Relaxed surfaces of IrSnI5 (P21)

Miller indices refer to the conventional cell with roughly a = 7.8 Å, b = 7.8 Å, c = 10.1 Å, beta = 106.0°. A slab's termination, or an adsorbate's site, needn't be the most stable one. Unless it was free, the lattice is the bulk crystal's, which may come from another functional.

A (001) slab (20 I, 4 Ir and 4 Sn atoms), relaxed in r2SCAN:
28
Lattice="7.8022 0 0 0 7.8945 0 0 0 33.2206" pbc="T T F"
I 7.798 0.574 7.159
I 0.002 4.467 8.665
I 4.37 6.913 9.228
Sn 7.224 7.03 9.386
I 1.956 1.594 10.779
I 5.82 1.842 11.414
Ir 7.784 0.046 11.732
Ir 3.882 0.033 11.785
I 1.918 6.13 12.104
I 5.857 6.382 12.742
Sn 3.319 0.952 14.128
I 0.464 1.059 14.285
I 3.907 3.525 14.812
I 3.922 7.444 16.373
I 0.021 5.369 16.848
I 0.006 1.393 18.408
I 4.365 3.859 18.936
Sn 7.22 3.966 19.093
I 1.956 6.43 20.478
I 5.819 6.682 21.116
Ir 7.783 4.885 21.435
Ir 3.883 4.871 21.489
I 1.919 3.076 21.807
I 5.857 3.323 22.441
Sn 3.323 5.782 23.835
I 0.469 5.899 23.993
I 3.903 0.451 24.556
I 3.897 4.344 26.062

A (10-1) slab (20 I, 4 Ir and 4 Sn atoms), relaxed in r2SCAN:
28
Lattice="7.8022 0 0 0 10.8458 0 0 0 26.3689" pbc="T T F"
I 3.826 6.939 7.166
I 0.043 4.209 7.848
I 1.92 0.447 7.92
I 5.854 10.587 7.872
Sn 3.309 8.296 9.46
I 0.461 8.098 9.559
Ir 3.881 10.802 9.675
Ir 7.782 10.844 9.711
Sn 7.221 2.514 9.876
I 4.367 2.694 9.857
I 3.967 6.509 11.41
I 1.955 0.203 11.513
I 5.817 10.367 11.471
I 0.018 3.918 12.125
I 3.919 3.348 14.244
I 5.856 7.063 14.856
I 1.916 7.745 14.898
I 0.066 0.757 14.959
I 0.466 4.572 16.512
Sn 3.32 4.752 16.493
Ir 3.881 7.268 16.658
Ir 7.782 7.31 16.694
I 4.362 10.014 16.809
Sn 7.21 9.816 16.909
I 5.821 6.819 18.449
I 3.944 3.057 18.521
I 1.953 7.525 18.497
I 7.727 0.327 19.202

A (100) slab (20 I, 4 Ir and 4 Sn atoms), relaxed in r2SCAN:
28
Lattice="7.8022 0 0 0 10.1146 0 0 0 30.3551" pbc="T T F"
I 0.016 1.776 7.137
I 4.369 2.069 9.647
Sn 7.223 1.933 9.779
I 1.923 9.201 9.789
I 5.844 8.661 10.24
I 0.02 4.497 10.465
Ir 3.878 10.063 11.404
Ir 7.781 10.109 11.392
I 3.905 5.552 12.327
I 1.946 1.389 12.564
I 5.821 0.866 13
Sn 3.316 8.114 12.996
I 0.462 8.005 13.156
I 0.017 4.192 14.704
I 3.918 8.246 15.651
I 4.364 4.433 17.199
I 1.92 1.457 17.355
Sn 7.217 4.324 17.359
I 5.847 0.934 17.791
I 0.004 6.886 18.028
Ir 3.88 2.328 18.963
Ir 7.779 2.375 18.951
I 3.921 7.941 19.89
I 1.943 3.777 20.115
Sn 3.322 0.39 20.576
I 5.824 3.237 20.566
I 0.468 0.254 20.708
I 3.917 0.547 23.218

A (10-2) slab (30 I, 6 Ir and 6 Sn atoms), relaxed in r2SCAN:
42
Lattice="7.8022 0 0 0 16.05 0 0 0 31.7586" pbc="T T F"
I 3.856 7.376 7.129
I 5.857 10.319 9.386
I 1.931 10.923 9.744
I 0.474 7.338 9.756
Sn 3.325 7.545 9.784
I 3.929 5.063 10.735
Ir 3.888 9.694 11.095
Ir 7.788 9.721 11.139
I 0.043 14.315 11.343
I 3.842 1.019 11.924
Sn 7.228 11.898 12.41
I 5.828 8.501 12.5
I 4.374 12.064 12.486
I 1.958 9.091 12.844
I 5.853 4.041 14.142
I 1.9 4.635 14.48
I 0.452 1.052 14.571
Sn 3.303 1.269 14.574
I 0.038 12.163 15.044
I 3.944 14.861 15.565
Ir 3.872 3.44 15.848
Ir 7.773 3.452 15.911
I 0.043 8.082 16.193
I 3.939 10.779 16.715
Sn 7.205 5.623 17.185
I 4.353 5.84 17.187
I 5.801 2.257 17.279
I 1.952 2.851 17.617
I 5.859 13.851 18.915
I 0.473 10.878 19.273
Sn 3.327 11.044 19.349
I 1.927 14.441 19.258
I 7.743 5.873 19.835
I 3.944 8.627 20.416
Ir 3.887 13.221 20.619
Ir 7.789 13.248 20.664
I 0.028 1.829 21.023
I 5.832 12.019 22.015
Sn 7.226 15.397 21.975
I 4.375 15.604 22.003
I 1.956 12.623 22.373
I 7.757 15.566 24.63
